Tetragonal K2Al3 from first principles

This crystal was modelled from Cs2In3 (I4/mmm; itself a constructed crystal) by replacing Cs by K, then replacing In by Al.

We optimised the atoms and lattice with plane-wave r2SCAN in our DFT code, keeping the symmetry. We then ran G0W0@PBE (VASP) on the result. For comparison we relaxed it with PBEsol (VASP) and the hybrid HISS+SOC (our DFT code).

Computing times, on virtual CPUs of a shared AMD EPYC server
Method | k-points | One run
r2SCAN (our DFT code) | 5×5×5 | 37 s on 1 CPU
r2SCAN (VASP) | 5×5×5 | not given
PBEsol (VASP) | 5×5×5 | not given
HSE06 (VASP) | 3×3×3 | not given
HISS+SOC (our DFT code) | 5×5×5 | 3.4 min on 12 CPUs
G0W0@PBE (VASP) | 3×3×3 | not given
evGW0@r2SCAN (VASP) | 2×2×2 | not given
One run is the wall time to compute the 10-atom cell from scratch, at fixed geometry with those k-points, plus any analysis of its bands, orbitals and charges, which differs between methods.

The G0W0@PBE gap is rough, as its basis and k-mesh aren't fully converged. HISS is a doubly range-separated hybrid on PBE, with exact exchange only at middle range.

{"space_group": "I4/mmm (No. 139)", "abc_angstrom": [6.306, 6.306, 15.157], "angles": [90, 90, 90], "sites": [["Al", "4e", 0, 0, 0.1348], ["Al", "8i", 0, 0.2919, 0], ["K", "4d", 0, 0.5, 0.25], ["K", "4e", 0, 0, 0.3894]]}

Property | Method and value
Band gap (eV) | r2SCAN gives 0.30, G0W0@PBE gives 0.61, PBEsol gives 0.13, HISS+SOC gives 0.62
Formation energy (eV/atom) | r2SCAN gives −0.029, PBEsol gives 0.061
Volume per atom (Å³) | r2SCAN gives 30.13, PBEsol gives 29.60, HISS+SOC gives 30.37
Harmonic-mean electron mass (m_e) | r2SCAN gives 0.243, HISS+SOC gives 0.238

In r2SCAN the gap is indirect; the valence edge is mainly Al p; the conduction edge is mainly Al p. The self-consistent evGW0@r2SCAN in the program VASP gives a band gap of 0.70 eV. PBEsol+SOC in our DFT code has no result, as its electronic state failed the program's own checks. r2SCAN+D3(BJ)-ATM in our DFT code has no result, as its electronic state failed the program's own checks.

At 0 K, the machine-learned potential PET-OMat-S finds no imaginary vibration in a supercell of 80 atoms.